Relaxed point defects in MgZn4Se5 (P3m1)

Each is one defect in a periodic cell, named by the atoms that it adds and removes. Nearby atoms may have rearranged, and its site needn't be the most stable one. Unless it was free, the lattice is the bulk crystal's, which may come from another functional.

One interstitial Mg atom (Mg19Se90Zn72, charge +2), relaxed in r2SCAN:
181
Lattice="12.1139 0 0 6.0569 10.4909 0 0 0 33.2067" pbc="T T T"
Se 4.046 2.337 0.901
Se 8.081 2.338 0.931
Se 12.117 2.338 0.9
Se 6.064 5.831 0.931
Se 10.098 5.831 0.929
Se 14.139 5.834 0.9
Se 8.083 9.327 0.899
Se 12.121 9.329 0.9
Se 16.157 9.33 0.9
Zn 4.041 2.332 3.312
Zn 12.102 2.333 3.31
Zn 10.092 5.824 3.349
Zn 14.129 5.835 3.314
Zn 8.073 9.311 3.31
Zn 12.119 9.317 3.313
Zn 16.14 9.317 3.314
Zn 8.07 2.322 3.351
Zn 6.048 5.825 3.352
Se 0.003 0.001 4.154
Se 4.036 0 4.155
Se 2.018 3.495 4.155
Se 6.047 3.49 4.213
Se 10.102 3.49 4.212
Se 8.074 7.002 4.212
Se 12.117 6.995 4.181
Se 16.146 6.997 4.184
Se 14.133 10.483 4.185
Mg 8.086 0 6.73
Mg 14.139 3.581 6.668
Mg 12.13 7.006 6.726
Mg 16.154 7.007 6.729
Mg 10.169 10.46 6.668
Mg 18.118 10.463 6.668
Mg 6.077 3.512 6.754
Mg 10.085 3.513 6.754
Mg 8.084 6.982 6.754
Se 8.083 2.33 7.722
Se 6.057 5.841 7.722
Se 10.115 5.842 7.721
Se 14.142 5.847 7.719
Se 12.132 9.329 7.719
Se 16.157 9.331 7.72
Se 3.988 2.306 7.772
Se 12.178 2.308 7.775
Se 8.086 9.397 7.775
Mg 2.023 1.173 9.149
Zn 8.074 2.292 10.156
Zn 6.022 5.847 10.156
Zn 10.131 5.85 10.156
Zn 14.133 5.851 10.156
Zn 12.135 9.314 10.156
Zn 16.132 9.313 10.156
Zn 4.217 2.434 10.315
Zn 11.931 2.431 10.32
Zn 8.076 9.116 10.317
Se 0.04 0.023 10.972
Se 4.005 0.022 10.97
Se 2.021 3.458 10.969
Se 6.146 3.549 11.048
Se 10.005 3.556 11.047
Se 8.08 6.887 11.049
Se 12.122 7 10.992
Se 16.149 6.999 10.992
Se 14.137 10.487 10.992
Zn 0.021 0.016 13.531
Zn 4.043 0.018 13.53
Zn 8.086 0.01 13.477
Zn 2.032 3.499 13.53
Zn 6.087 3.518 13.549
Zn 10.088 3.517 13.546
Zn 4.05 7.002 13.477
Zn 8.085 6.986 13.549
Zn 12.12 7 13.479
Se 14.14 5.834 14.248
Se 12.12 9.331 14.247
Se 16.163 9.333 14.246
Se 4.052 2.344 14.273
Se 8.085 2.325 14.295
Se 12.117 2.343 14.272
Se 6.054 5.842 14.296
Se 10.11 5.841 14.296
Se 8.086 9.328 14.273
Zn 16.147 9.321 16.749
Zn 4.029 2.324 16.784
Zn 8.068 2.318 16.789
Zn 12.105 2.325 16.784
Zn 6.044 5.825 16.79
Zn 10.093 5.824 16.79
Zn 14.126 5.821 16.751
Zn 8.068 9.317 16.784
Zn 12.106 9.32 16.75
Se 14.127 3.497 17.541
Se 12.118 6.995 17.539
Se 16.138 6.996 17.538
Se 10.093 10.484 17.541
Se 14.129 10.476 17.539
Se 18.164 10.486 17.541
Se 6.051 3.492 17.552
Se 10.09 3.493 17.553
Se 8.071 6.989 17.553
Zn 0.002 0.003 20.03
Zn 4.043 0.003 20.03
Zn 8.08 0 20.026
Zn 2.023 3.502 20.03
Zn 6.06 3.5 20.039
Zn 10.1 3.5 20.039
Zn 8.08 6.999 20.04
Zn 12.121 6.999 20.027
Zn 16.153 6.999 20.026
Se 4.037 2.331 20.811
Se 8.077 2.33 20.81
Se 12.118 2.332 20.812
Se 6.055 5.831 20.811
Se 10.099 5.831 20.811
Se 14.135 5.83 20.811
Se 8.077 9.33 20.812
Se 12.116 9.326 20.811
Se 16.152 9.326 20.811
Zn 4.028 2.323 23.287
Zn 8.068 2.323 23.284
Zn 12.106 2.323 23.287
Zn 6.048 5.822 23.284
Zn 10.087 5.821 23.284
Zn 14.124 5.821 23.286
Zn 8.068 9.319 23.287
Zn 12.105 9.318 23.286
Zn 16.144 9.318 23.285
Se 6.051 3.492 24.07
Se 10.09 3.492 24.071
Se 14.127 3.493 24.074
Se 8.071 6.99 24.07
Se 12.108 6.989 24.073
Se 16.146 6.989 24.072
Se 10.09 10.486 24.074
Se 14.127 10.486 24.072
Se 18.165 10.486 24.074
Zn 0.008 0.008 26.537
Zn 4.047 0.008 26.537
Zn 8.085 0.008 26.535
Zn 2.027 3.506 26.538
Zn 6.066 3.506 26.533
Zn 10.103 3.506 26.534
Zn 4.046 7.003 26.535
Zn 8.085 7.002 26.533
Zn 12.123 7.002 26.536
Se 4.044 2.337 27.332
Se 8.081 2.336 27.33
Se 12.118 2.337 27.332
Se 6.062 5.834 27.33
Se 10.1 5.834 27.331
Se 14.138 5.834 27.334
Se 8.081 9.329 27.332
Se 12.12 9.33 27.333
Se 16.157 9.33 27.334
Zn 4.03 2.323 29.778
Zn 8.067 2.324 29.776
Zn 12.103 2.323 29.778
Zn 6.049 5.819 29.776
Zn 10.085 5.819 29.777
Zn 14.124 5.82 29.781
Zn 8.067 9.314 29.778
Zn 12.105 9.316 29.78
Zn 16.141 9.316 29.78
Se 6.052 3.492 30.605
Se 10.088 3.492 30.605
Se 14.127 3.491 30.6
Se 4.035 6.986 30.603
Se 8.071 6.987 30.605
Se 12.106 6.987 30.603
Se 10.089 10.485 30.6
Se 14.127 10.488 30.603
Se 18.165 10.485 30.6
Mg 0.004 0.003 33.153
Mg 4.044 0.003 33.152
Mg 8.081 0.011 33.158
Mg 2.024 3.502 33.153
Mg 6.068 3.504 33.161
Mg 10.091 3.504 33.161
Mg 4.049 6.995 33.158
Mg 8.079 6.989 33.161
Mg 12.112 6.994 33.158

One interstitial Mg atom (Mg19Se90Zn72, charge +1, atomic moments summing to 0.6 μB), relaxed in r2SCAN:
181
Lattice="12.1139 0 0 6.0569 10.4909 0 0 0 33.2067" pbc="T T T"
Se 4.045 2.337 0.891
Se 8.08 2.337 0.913
Se 12.116 2.337 0.89
Se 6.063 5.831 0.912
Se 10.099 5.832 0.911
Se 14.138 5.835 0.891
Se 8.082 9.326 0.891
Se 12.121 9.328 0.891
Se 16.155 9.329 0.892
Zn 4.043 2.333 3.315
Zn 8.071 2.326 3.345
Zn 12.102 2.334 3.315
Zn 6.051 5.824 3.344
Zn 10.092 5.825 3.343
Zn 14.131 5.835 3.318
Zn 8.073 9.312 3.315
Zn 12.12 9.318 3.318
Zn 16.139 9.317 3.318
Se 0.001 0.001 4.136
Se 4.038 0.001 4.138
Se 2.019 3.497 4.139
Se 6.05 3.493 4.196
Se 10.099 3.493 4.193
Se 8.075 6.998 4.191
Se 12.116 6.995 4.168
Se 16.149 6.995 4.172
Se 14.133 10.488 4.173
Mg 10.087 3.511 6.748
Mg 14.137 3.577 6.666
Mg 8.083 6.983 6.746
Mg 12.129 7.006 6.729
Mg 16.153 7.007 6.733
Mg 10.164 10.458 6.665
Mg 14.142 10.489 6.734
Mg 18.116 10.461 6.662
Mg 6.072 3.508 6.752
Se 3.991 2.307 7.748
Se 8.082 2.33 7.714
Se 12.168 2.31 7.74
Se 6.057 5.839 7.714
Se 10.112 5.841 7.714
Se 14.141 5.845 7.714
Se 12.13 9.328 7.714
Se 16.155 9.33 7.715
Se 8.083 9.386 7.736
Mg 2.019 1.168 9.15
Zn 8.076 2.293 10.16
Zn 6.024 5.848 10.16
Zn 10.126 5.847 10.159
Zn 14.134 5.851 10.167
Zn 12.137 9.315 10.168
Zn 16.126 9.311 10.17
Zn 4.203 2.425 10.319
Zn 11.953 2.415 10.316
Zn 8.073 9.147 10.313
Se 0.004 0.004 10.986
Se 4.038 0.012 10.985
Se 8.077 0 10.997
Se 2.026 3.49 10.984
Se 6.143 3.549 11.046
Se 10.018 3.549 11.044
Se 8.081 6.905 11.044
Se 12.117 6.996 10.993
Se 16.151 6.996 10.995
Zn 0.01 0.01 13.512
Zn 4.055 0.012 13.514
Zn 8.087 0.011 13.473
Zn 2.033 3.511 13.514
Zn 6.082 3.517 13.541
Zn 10.094 3.516 13.538
Zn 4.05 7.005 13.472
Zn 8.088 6.991 13.54
Zn 12.123 7.003 13.472
Se 4.05 2.342 14.284
Se 8.086 2.328 14.304
Se 12.122 2.342 14.281
Se 6.056 5.844 14.305
Se 10.111 5.842 14.306
Se 14.141 5.843 14.267
Se 8.087 9.333 14.281
Se 12.127 9.329 14.269
Se 16.156 9.33 14.271
Zn 14.125 5.824 16.749
Zn 12.108 9.317 16.75
Zn 4.029 2.323 16.774
Zn 8.067 2.316 16.784
Zn 12.104 2.324 16.772
Zn 6.042 5.824 16.785
Zn 10.092 5.824 16.787
Zn 8.068 9.316 16.771
Zn 16.143 9.318 16.75
Se 6.051 3.492 17.562
Se 10.089 3.491 17.562
Se 14.127 3.496 17.55
Se 8.07 6.989 17.562
Se 12.116 6.994 17.557
Se 16.139 6.994 17.556
Se 10.092 10.483 17.551
Se 14.128 10.478 17.557
Se 18.164 10.485 17.551
Zn 0.003 0.003 20.023
Zn 4.044 0.003 20.023
Zn 8.08 0.002 20.026
Zn 2.023 3.502 20.023
Zn 6.06 3.501 20.032
Zn 10.101 3.5 20.033
Zn 4.041 6.999 20.026
Zn 8.081 6.999 20.033
Zn 12.12 6.999 20.027
Se 4.038 2.332 20.82
Se 8.078 2.332 20.821
Se 12.118 2.332 20.82
Se 6.058 5.831 20.822
Se 10.098 5.831 20.822
Se 14.135 5.83 20.822
Se 8.078 9.33 20.82
Se 12.116 9.327 20.822
Se 16.154 9.327 20.822
Zn 4.029 2.323 23.285
Zn 8.068 2.324 23.284
Zn 12.106 2.323 23.285
Zn 6.048 5.821 23.284
Zn 10.087 5.821 23.284
Zn 14.124 5.821 23.286
Zn 8.068 9.319 23.285
Zn 12.105 9.318 23.286
Zn 16.144 9.318 23.285
Se 6.051 3.492 24.079
Se 10.09 3.492 24.079
Se 14.127 3.492 24.081
Se 8.071 6.99 24.079
Se 12.108 6.989 24.081
Se 16.147 6.989 24.08
Se 10.09 10.486 24.081
Se 14.127 10.487 24.08
Se 18.166 10.486 24.08
Zn 0.009 0.008 26.539
Zn 4.046 0.008 26.539
Zn 8.084 0.007 26.538
Zn 2.027 3.505 26.539
Zn 6.066 3.506 26.536
Zn 10.103 3.506 26.537
Zn 4.046 7.002 26.538
Zn 8.085 7.002 26.536
Zn 12.123 7.002 26.538
Se 4.044 2.337 27.336
Se 8.081 2.336 27.334
Se 12.118 2.336 27.336
Se 6.062 5.834 27.334
Se 10.1 5.834 27.335
Se 14.138 5.833 27.337
Se 8.081 9.329 27.336
Se 12.119 9.33 27.337
Se 16.157 9.33 27.337
Zn 4.03 2.323 29.783
Zn 8.067 2.323 29.781
Zn 12.104 2.322 29.783
Zn 6.049 5.819 29.781
Zn 10.085 5.819 29.782
Zn 14.124 5.82 29.785
Zn 8.067 9.315 29.784
Zn 12.105 9.316 29.785
Zn 16.142 9.316 29.784
Se 6.052 3.492 30.601
Se 10.089 3.491 30.602
Se 14.127 3.491 30.599
Se 4.034 6.987 30.6
Se 8.071 6.987 30.602
Se 12.107 6.987 30.6
Se 10.089 10.485 30.599
Se 14.128 10.487 30.6
Se 18.165 10.485 30.6
Mg 0.003 0.002 33.158
Mg 4.044 0.002 33.157
Mg 8.08 0.009 33.16
Mg 2.023 3.502 33.158
Mg 6.066 3.503 33.161
Mg 10.093 3.503 33.162
Mg 4.047 6.995 33.159
Mg 8.08 6.99 33.162
Mg 12.114 6.995 33.16

One interstitial Zn atom (Mg18Se90Zn73, charge +2), relaxed in r2SCAN:
181
Lattice="12.1139 0 0 6.0569 10.4909 0 0 0 33.2067" pbc="T T T"
Se 4.047 2.339 0.896
Se 8.083 2.34 0.921
Se 12.119 2.339 0.896
Se 6.067 5.832 0.92
Se 10.101 5.832 0.917
Se 14.141 5.837 0.894
Se 8.083 9.327 0.895
Se 12.123 9.331 0.894
Se 16.159 9.331 0.895
Zn 4.041 2.333 3.307
Zn 8.072 2.322 3.339
Zn 12.102 2.334 3.306
Zn 6.049 5.826 3.337
Zn 10.095 5.826 3.334
Zn 14.13 5.844 3.308
Zn 8.073 9.31 3.306
Zn 12.127 9.312 3.307
Zn 16.135 9.314 3.309
Se 0.001 0 4.14
Se 14.132 3.501 4.141
Se 10.096 10.489 4.137
Se 6.048 3.491 4.208
Se 10.102 3.492 4.208
Se 8.077 7 4.207
Se 12.115 6.994 4.179
Se 16.15 6.995 4.183
Se 14.134 10.487 4.183
Mg 10.184 10.447 6.645
Mg 18.105 10.451 6.649
Mg 6.109 3.524 6.745
Mg 10.056 3.524 6.745
Mg 14.139 3.605 6.651
Mg 8.083 6.932 6.743
Mg 12.134 7.009 6.726
Mg 16.151 7.01 6.731
Mg 14.144 10.482 6.732
Se 8.084 2.319 7.727
Se 6.048 5.839 7.727
Se 10.124 5.84 7.725
Se 14.142 5.852 7.725
Se 12.13 9.329 7.723
Se 16.16 9.332 7.724
Se 3.98 2.3 7.759
Se 12.191 2.302 7.773
Se 8.089 9.393 7.767
Zn 2.031 1.152 8.814
Zn 8.072 2.3 10.179
Zn 6.03 5.836 10.178
Zn 10.12 5.838 10.177
Zn 14.13 5.859 10.172
Zn 12.134 9.312 10.169
Zn 16.127 9.311 10.17
Zn 4.116 2.38 10.348
Zn 12.028 2.379 10.359
Zn 8.069 9.216 10.362
Se 0.006 0.003 11.001
Se 4.029 0.002 10.997
Se 6.1 3.521 11.025
Se 10.045 3.527 11.029
Se 14.132 3.5 11.001
Se 8.079 6.927 11.03
Se 12.114 6.999 10.995
Se 16.151 6.997 10.994
Se 14.133 10.487 10.994
Zn 0.014 0.011 13.542
Zn 4.043 0.013 13.542
Zn 8.084 0.008 13.48
Zn 2.028 3.504 13.541
Zn 6.079 3.513 13.532
Zn 10.092 3.515 13.536
Zn 4.048 7.003 13.48
Zn 8.087 6.985 13.538
Zn 12.121 7 13.481
Se 4.048 2.342 14.278
Se 8.083 2.327 14.281
Se 12.116 2.341 14.278
Se 6.054 5.839 14.283
Se 10.111 5.839 14.287
Se 14.139 5.838 14.258
Se 8.083 9.325 14.278
Se 12.12 9.329 14.255
Se 16.158 9.331 14.256
Zn 4.029 2.323 16.781
Zn 8.066 2.319 16.774
Zn 12.104 2.324 16.781
Zn 6.044 5.82 16.776
Zn 10.09 5.821 16.779
Zn 14.126 5.824 16.755
Zn 8.068 9.313 16.781
Zn 12.108 9.319 16.752
Zn 16.144 9.318 16.753
Se 6.052 3.491 17.541
Se 10.086 3.491 17.541
Se 14.127 3.497 17.534
Se 8.07 6.985 17.541
Se 12.113 6.993 17.533
Se 16.143 6.993 17.533
Se 10.093 10.482 17.535
Se 14.129 10.48 17.533
Se 18.163 10.484 17.535
Zn 0.003 0.002 20.017
Zn 4.043 0.002 20.017
Zn 8.08 0.001 20.013
Zn 2.023 3.501 20.017
Zn 6.06 3.499 20.02
Zn 10.1 3.499 20.02
Zn 4.041 6.997 20.014
Zn 8.08 6.997 20.02
Zn 12.118 6.997 20.014
Se 4.038 2.331 20.797
Se 8.078 2.331 20.795
Se 12.117 2.331 20.797
Se 6.057 5.829 20.795
Se 10.097 5.829 20.796
Se 14.134 5.829 20.797
Se 8.077 9.327 20.797
Se 12.116 9.325 20.796
Se 16.153 9.325 20.796
Zn 4.032 2.325 23.266
Zn 8.07 2.325 23.264
Zn 12.109 2.325 23.266
Zn 6.051 5.823 23.264
Zn 10.09 5.823 23.264
Zn 14.127 5.823 23.266
Zn 8.071 9.32 23.266
Zn 12.108 9.319 23.266
Zn 16.146 9.32 23.265
Se 2.016 3.494 24.057
Se 6.054 3.493 24.054
Se 10.092 3.494 24.054
Se 4.035 6.991 24.056
Se 8.073 6.99 24.055
Se 12.111 6.991 24.057
Se 6.054 10.487 24.056
Se 10.092 10.487 24.058
Se 14.129 10.488 24.056
Zn 0.009 0.007 26.515
Zn 4.047 0.007 26.516
Zn 8.085 0.007 26.515
Zn 2.028 3.505 26.516
Zn 6.066 3.504 26.512
Zn 10.103 3.504 26.512
Zn 4.047 7.002 26.514
Zn 8.085 7 26.512
Zn 12.123 7.002 26.515
Se 4.045 2.337 27.313
Se 8.082 2.336 27.313
Se 12.119 2.337 27.314
Se 6.063 5.833 27.313
Se 10.101 5.833 27.313
Se 14.139 5.833 27.316
Se 8.082 9.328 27.314
Se 12.12 9.33 27.316
Se 16.158 9.33 27.316
Zn 4.035 2.327 29.756
Zn 8.071 2.327 29.755
Zn 12.108 2.327 29.756
Zn 6.053 5.823 29.756
Zn 10.09 5.823 29.756
Zn 14.128 5.824 29.759
Zn 8.071 9.319 29.757
Zn 12.11 9.319 29.759
Zn 16.146 9.319 29.759
Se 8.074 0 30.591
Se 2.018 3.495 30.586
Se 6.057 3.495 30.593
Se 10.092 3.495 30.592
Se 4.038 6.99 30.591
Se 8.075 6.99 30.593
Se 12.11 6.99 30.59
Se 6.055 10.489 30.586
Se 10.094 10.489 30.587
Mg 0.006 0.004 33.14
Mg 4.046 0.004 33.141
Mg 8.083 0.011 33.146
Mg 2.025 3.505 33.14
Mg 6.069 3.504 33.148
Mg 10.095 3.504 33.148
Mg 4.05 6.997 33.146
Mg 8.082 6.991 33.148
Mg 12.116 6.997 33.145

One interstitial Zn atom (Mg18Se90Zn73, charge +1, atomic moments summing to 0.6 μB), relaxed in r2SCAN:
181
Lattice="12.1139 0 0 6.0569 10.4909 0 0 0 33.2067" pbc="T T T"
Se 4.047 2.337 0.896
Se 8.083 2.335 0.903
Se 12.12 2.338 0.895
Se 6.062 5.833 0.903
Se 10.103 5.833 0.902
Se 14.14 5.835 0.902
Se 8.084 9.328 0.894
Se 12.123 9.329 0.902
Se 16.157 9.329 0.901
Zn 4.04 2.331 3.322
Zn 8.073 2.324 3.332
Zn 12.107 2.331 3.322
Zn 6.05 5.827 3.332
Zn 10.097 5.828 3.331
Zn 14.131 5.839 3.332
Zn 8.074 9.318 3.321
Zn 12.124 9.315 3.332
Zn 16.136 9.314 3.33
Se 2.02 3.499 4.148
Se 6.055 10.489 4.146
Se 10.098 10.489 4.148
Se 8.077 0 4.186
Se 6.057 3.496 4.175
Se 10.096 3.497 4.172
Se 4.04 6.993 4.186
Se 8.077 6.994 4.172
Se 12.114 6.993 4.186
Mg 6.097 3.52 6.733
Mg 10.057 3.527 6.729
Mg 14.139 3.568 6.687
Mg 8.082 6.943 6.728
Mg 10.158 10.461 6.687
Mg 18.122 10.463 6.685
Mg 12.13 7.003 6.756
Mg 16.153 7.004 6.756
Mg 14.141 10.488 6.757
Se 4.033 2.329 7.716
Se 8.081 2.331 7.716
Se 12.124 2.336 7.704
Se 6.057 5.834 7.717
Se 10.112 5.838 7.719
Se 14.142 5.842 7.734
Se 8.084 9.329 7.702
Se 12.129 9.327 7.734
Se 16.155 9.328 7.734
Zn 2.015 1.158 8.932
Zn 8.076 2.319 10.172
Zn 6.048 5.832 10.173
Zn 10.1 5.831 10.175
Zn 14.133 5.862 10.192
Zn 12.144 9.306 10.192
Zn 16.123 9.307 10.193
Zn 4.067 2.348 10.298
Zn 12.089 2.348 10.289
Zn 8.078 9.292 10.29
Se 8.078 0.006 11.001
Se 6.082 3.511 11
Se 10.077 3.509 10.999
Se 14.137 3.546 11.045
Se 4.045 6.992 11.001
Se 8.077 6.971 11.001
Se 12.108 6.99 11.002
Se 10.139 10.47 11.045
Se 18.135 10.47 11.041
Zn 0.004 0.006 13.533
Zn 4.059 0.004 13.535
Zn 8.086 0.009 13.474
Zn 6.072 3.508 13.479
Zn 10.098 3.507 13.479
Zn 14.143 3.52 13.535
Zn 4.048 7.003 13.474
Zn 8.084 6.995 13.481
Zn 12.122 7.002 13.476
Se 4.052 2.342 14.275
Se 8.082 2.334 14.264
Se 12.114 2.343 14.275
Se 6.061 5.834 14.264
Se 10.102 5.834 14.264
Se 14.14 5.849 14.279
Se 8.084 9.322 14.274
Se 12.132 9.324 14.279
Se 16.151 9.327 14.277
Zn 4.035 2.327 16.749
Zn 8.071 2.326 16.737
Zn 12.105 2.327 16.748
Zn 6.052 5.824 16.736
Zn 10.09 5.823 16.736
Zn 14.127 5.826 16.748
Zn 8.069 9.316 16.748
Zn 12.111 9.318 16.749
Zn 16.142 9.317 16.747
Se 8.072 -0.001 17.539
Se 2.016 3.493 17.535
Se 6.056 3.496 17.535
Se 10.089 3.496 17.535
Se 4.036 6.988 17.539
Se 8.074 6.987 17.535
Se 12.109 6.989 17.539
Se 10.091 10.487 17.535
Se 18.167 10.487 17.534
Zn 0.001 0.001 20.001
Zn 4.042 0.001 20.002
Zn 8.079 0.003 20.004
Zn 2.021 3.5 20.001
Zn 6.059 3.498 20.002
Zn 10.098 3.498 20.002
Zn 4.042 6.995 20.004
Zn 8.078 6.996 20.002
Zn 12.115 6.994 20.005
Se 4.036 2.33 20.799
Se 8.077 2.333 20.802
Se 12.116 2.33 20.799
Se 6.059 5.827 20.802
Se 10.093 5.826 20.802
Se 14.133 5.829 20.801
Se 8.076 9.326 20.799
Se 12.116 9.324 20.801
Se 16.151 9.324 20.801
Zn 4.033 2.326 23.26
Zn 8.07 2.326 23.263
Zn 12.109 2.326 23.26
Zn 6.052 5.823 23.263
Zn 10.089 5.823 23.263
Zn 14.128 5.822 23.261
Zn 8.071 9.32 23.26
Zn 12.108 9.32 23.261
Zn 16.147 9.321 23.262
Se 2.017 3.493 24.063
Se 6.054 3.494 24.064
Se 10.092 3.494 24.064
Se 8.073 6.991 24.064
Se 12.111 6.991 24.063
Se 16.149 6.991 24.062
Se 6.056 10.489 24.063
Se 10.092 10.489 24.064
Se 14.13 10.487 24.063
Zn 0.01 0.008 26.521
Zn 4.047 0.008 26.521
Zn 8.085 0.007 26.519
Zn 2.028 3.504 26.521
Zn 6.066 3.504 26.521
Zn 10.104 3.504 26.521
Zn 4.047 7.001 26.519
Zn 8.085 7.002 26.521
Zn 12.123 7.001 26.52
Se 4.044 2.336 27.326
Se 8.082 2.335 27.323
Se 12.12 2.336 27.326
Se 6.062 5.833 27.323
Se 10.101 5.833 27.324
Se 14.139 5.832 27.323
Se 8.082 9.33 27.326
Se 12.12 9.33 27.323
Se 16.158 9.33 27.323
Zn 4.031 2.323 29.774
Zn 8.069 2.324 29.77
Zn 12.108 2.324 29.773
Zn 6.051 5.821 29.77
Zn 10.088 5.821 29.771
Zn 14.126 5.821 29.771
Zn 8.069 9.318 29.774
Zn 12.108 9.318 29.77
Zn 16.145 9.318 29.769
Se 6.054 3.493 30.596
Se 10.091 3.493 30.597
Se 14.13 3.494 30.598
Se 4.035 6.99 30.596
Se 8.073 6.989 30.597
Se 12.111 6.99 30.596
Se 10.093 10.486 30.598
Se 14.13 10.487 30.596
Se 18.167 10.486 30.598
Mg 0.004 0.003 33.161
Mg 4.047 0.003 33.161
Mg 8.082 0.003 33.159
Mg 2.025 3.504 33.161
Mg 6.065 3.502 33.159
Mg 10.098 3.502 33.16
Mg 4.043 6.998 33.159
Mg 8.082 6.994 33.16
Mg 12.12 6.998 33.159

Se in place of one Mg atom (Mg17Se91Zn72, charge +2), relaxed in r2SCAN:
180
Lattice="12.1139 0 0 6.0569 10.4909 0 0 0 33.2067" pbc="T T T"
Se 4.046 2.337 0.907
Se 8.082 2.338 0.908
Se 12.12 2.331 0.913
Se 6.064 5.833 0.911
Se 10.104 5.836 0.912
Se 14.14 5.836 0.91
Se 8.076 9.333 0.922
Se 12.122 9.329 0.91
Se 16.166 9.335 0.927
Zn 4.047 2.335 3.318
Zn 8.06 2.338 3.319
Zn 12.112 2.441 3.314
Zn 6.055 5.811 3.323
Zn 10.103 5.832 3.327
Zn 14.123 5.835 3.324
Zn 8.169 9.267 3.324
Zn 12.115 9.313 3.324
Zn 16.055 9.269 3.329
Se 0.01 0.013 4.107
Se 4.051 0.007 4.19
Se 8.067 0.012 4.197
Se 2.03 3.505 4.188
Se 6.056 3.496 4.202
Se 10.086 3.502 4.193
Se 4.042 6.982 4.2
Se 8.077 6.983 4.197
Se 12.116 6.995 4.188
Mg 8.013 0.044 6.743
Mg 4.112 0.058 6.732
Mg 2.1 3.525 6.728
Mg 10.041 3.525 6.736
Mg 4.039 6.932 6.747
Mg 8.079 6.939 6.743
Mg 12.121 6.997 6.745
Mg 6.072 3.515 6.771
Se 6.062 10.49 6.76
Se 4.055 2.344 7.743
Se 8.087 2.337 7.742
Se 6.064 5.849 7.743
Se 10.116 5.837 7.745
Se 14.119 5.829 7.748
Se 12.135 2.325 7.773
Se 8.107 9.345 7.787
Se 12.112 9.31 7.752
Se 16.113 9.318 7.799
Zn 4.043 2.33 10.211
Zn 8.064 2.333 10.209
Zn 6.055 5.815 10.209
Zn 10.114 5.834 10.22
Zn 14.111 5.832 10.222
Zn 12.111 9.304 10.225
Zn 12.111 2.323 10.381
Zn 8.071 9.319 10.376
Zn 16.131 9.312 10.374
Se 4.047 0.003 11
Se 8.059 0.011 11.007
Se 2.028 3.499 10.999
Se 6.055 3.496 10.996
Se 10.085 3.501 10.998
Se 4.036 6.969 11.003
Se 8.081 6.977 10.998
Se 12.114 6.994 11.016
Se 18.16 10.483 11.049
Zn 4.049 0.009 13.503
Zn 8.08 0.012 13.509
Zn 2.03 3.504 13.504
Zn 6.065 3.503 13.483
Zn 10.101 3.506 13.503
Zn 4.048 6.995 13.504
Zn 8.084 6.997 13.501
Zn 12.124 7.001 13.502
Zn 0.007 0.002 13.562
Se 4.045 2.336 14.265
Se 8.08 2.34 14.268
Se 12.119 2.341 14.278
Se 6.064 5.828 14.267
Se 10.101 5.834 14.269
Se 14.139 5.831 14.27
Se 8.09 9.324 14.28
Se 12.118 9.329 14.27
Se 16.147 9.323 14.28
Zn 4.031 2.324 16.755
Zn 8.068 2.324 16.758
Zn 12.104 2.327 16.776
Zn 6.049 5.819 16.757
Zn 10.087 5.82 16.76
Zn 14.125 5.819 16.761
Zn 8.071 9.312 16.777
Zn 12.105 9.318 16.76
Zn 16.138 9.313 16.775
Se 2.016 3.491 17.541
Se 6.052 3.491 17.536
Se 10.087 3.493 17.543
Se 4.032 6.984 17.542
Se 8.071 6.983 17.543
Se 12.109 6.989 17.537
Se 10.091 10.488 17.541
Se 14.124 10.487 17.542
Se 18.165 10.484 17.54
Zn 0.003 0.002 20.017
Zn 4.043 0.003 20.018
Zn 8.078 0.004 20.018
Zn 2.024 3.5 20.018
Zn 6.06 3.5 20.014
Zn 10.097 3.5 20.02
Zn 4.041 6.995 20.019
Zn 8.079 6.995 20.02
Zn 12.117 6.997 20.014
Se 4.04 2.332 20.808
Se 8.075 2.332 20.807
Se 12.115 2.332 20.804
Se 6.058 5.827 20.807
Se 10.097 5.829 20.807
Se 14.132 5.83 20.806
Se 8.077 9.326 20.804
Se 12.115 9.325 20.807
Se 16.152 9.325 20.804
Zn 4.031 2.325 23.272
Zn 8.068 2.325 23.271
Zn 12.107 2.325 23.268
Zn 6.05 5.821 23.271
Zn 10.089 5.822 23.271
Zn 14.125 5.822 23.271
Zn 8.069 9.319 23.268
Zn 12.107 9.318 23.271
Zn 16.145 9.319 23.269
Se 6.053 3.493 24.071
Se 10.091 3.493 24.067
Se 14.128 3.493 24.068
Se 8.072 6.99 24.066
Se 12.11 6.99 24.071
Se 16.148 6.991 24.067
Se 10.091 10.487 24.067
Se 14.129 10.487 24.067
Se 18.167 10.487 24.066
Zn 0.008 0.008 26.519
Zn 4.047 0.009 26.521
Zn 8.084 0.009 26.521
Zn 2.028 3.505 26.521
Zn 6.065 3.506 26.527
Zn 10.102 3.506 26.521
Zn 4.046 7.002 26.52
Zn 8.084 7.001 26.52
Zn 12.123 7.003 26.526
Se 4.042 2.336 27.33
Se 8.082 2.336 27.33
Se 12.119 2.336 27.325
Se 6.062 5.835 27.33
Se 10.1 5.834 27.329
Se 14.139 5.833 27.33
Se 8.081 9.33 27.326
Se 12.119 9.332 27.33
Se 16.157 9.33 27.326
Zn 4.029 2.323 29.769
Zn 8.07 2.323 29.768
Zn 12.107 2.327 29.761
Zn 6.05 5.823 29.768
Zn 10.088 5.821 29.767
Zn 14.127 5.822 29.768
Zn 8.071 9.318 29.762
Zn 12.107 9.319 29.768
Zn 16.144 9.318 29.762
Se 6.053 3.493 30.598
Se 10.093 3.493 30.603
Se 14.127 3.493 30.603
Se 8.073 6.992 30.604
Se 12.11 6.99 30.598
Se 16.148 6.993 30.605
Se 10.09 10.485 30.604
Se 14.132 10.486 30.605
Se 18.168 10.488 30.599
Mg 0.006 0.004 33.142
Mg 6.063 3.502 33.146
Mg 12.12 6.999 33.147
Mg 4.047 0.006 33.153
Mg 8.08 0.007 33.155
Mg 2.03 3.505 33.152
Mg 10.095 3.506 33.151
Mg 4.046 6.996 33.154
Mg 8.082 6.994 33.153
